Relaxed point defects in SrRuLa3 (Pm-3m)

Each is one defect in a periodic cell, named by the atoms that it adds and removes. Nearby atoms may have rearranged, and its site needn't be the most stable one. Unless it was free, the lattice is the bulk crystal's, which may come from another functional.

One La vacancy (La29Ru10Sr10), relaxed in r2SCAN:
49
Lattice="11.4315 0 -5.7157 0 11.4315 -5.7157 -5.7157 -11.4315 22.8629" pbc="T T T"
Ru 8.406 8.677 -8.448
Sr 5.557 5.848 -5.687
La 8.754 8.504 -5.736
Ru 8.274 2.683 -3.019
La 8.365 -0.018 -2.872
La 5.729 2.896 -2.863
La 8.392 5.766 -2.85
La -0.017 8.529 -2.82
Ru 3.006 8.51 -2.789
La 2.753 5.697 -2.719
Sr 5.803 -0.258 -0.063
La 3.161 2.798 0.001
La 8.27 2.917 -0.001
Sr 5.628 5.974 0.063
Sr -0.057 0.495 0.488
Sr 0.041 5.13 0.534
Ru 8.426 -2.794 2.789
La 3.039 -0.051 2.85
La 5.716 -2.858 2.858
La 5.702 2.819 2.863
Ru 3.157 3.033 3.019
Sr -0.041 0.586 5.182
La 2.678 -2.788 5.736
Sr 5.875 -0.132 5.687
La 3.128 2.826 5.701
Ru 3.025 -2.961 8.448
La -2.753 0.019 8.435
La 0.017 -2.813 8.536
La 3.066 -5.698 8.587
La 2.793 0.053 8.559
La -0.005 2.929 8.559
La 5.705 -2.685 8.69
Ru -2.976 2.9 8.687
Sr 0.057 -6.211 10.943
Sr 5.817 -5.728 11.395
La -2.724 -2.942 11.428
La 2.858 -2.858 11.431
Sr -0.101 0.012 11.468
La -2.848 -5.733 14.192
La 0.011 -3.031 14.173
Ru 2.858 -8.574 14.289
La 5.721 -8.644 14.304
La 2.923 -5.769 14.304
Ru -2.858 -2.858 14.289
La -2.867 0.018 14.387
La -2.858 -8.574 17.147
La 2.588 -8.542 17.162
La -2.992 -2.774 17.151
Ru -2.739 -8.616 19.892
